Relaxed crystal structures

SrAg2SiS4 (I222), relaxed in r2SCAN:
{"group": "I222", "cell": {"a": 6.741, "b": 6.834, "c": 7.638}, "sites": [["Ag", "4i", 0, 0, 0.2984], ["Sr", "2b", 0.5, 0, 0], ["Si", "2d", 0, 0.5, 0], ["S", "8k", 0.1827, 0.3163, 0.8427]]}

Ag2MgIn2S5 (C2221), relaxed in r2SCAN:
{"group": "C222_1", "cell": {"a": 28.206, "b": 5.839, "c": 5.857}, "sites": [["Ag", "4a", 0.846, 0, 0], ["Ag", "4a", 0.4502, 0, 0], ["In", "4a", 0.0511, 0, 0], ["In", "4a", 0.6513, 0, 0], ["Mg", "4a", 0.2489, 0, 0], ["S", "4b", 0, 0.7629, 0.25], ["S", "8c", 0.1013, 0.2504, 0.2418], ["S", "8c", 0.2033, 0.7381, 0.2437]]}

AgCd2InS4 (Cm), relaxed in r2SCAN:
{"group": "Cm", "cell": {"a": 15.131, "b": 4.129, "c": 7.194, "beta": 117.06}, "sites": [["Ag", "2a", 0, 0, 0], ["Cd", "2a", 0.2428, 0, 0.5744], ["Cd", "2a", 0.7503, 0, 0.0976], ["In", "2a", 0.4932, 0, 0.5233], ["S", "2a", 0.1873, 0, 0.1911], ["S", "2a", 0.4293, 0, 0.7778], ["S", "2a", 0.6795, 0, 0.6945], ["S", "2a", 0.9432, 0, 0.2937]]}

AgCd2InS4 (Pmn21), relaxed in r2SCAN:
{"group": "Pmn2_1", "cell": {"a": 8.318, "b": 7.123, "c": 6.753}, "sites": [["In", "2a", 0, 0.8282, 0], ["Ag", "2a", 0, 0.1624, 0.5012], ["Cd", "4b", 0.2485, 0.3313, 0.0008], ["S", "2a", 0, 0.1567, 0.8807], ["S", "2a", 0, 0.825, 0.3668], ["S", "4b", 0.2546, 0.3306, 0.3784]]}
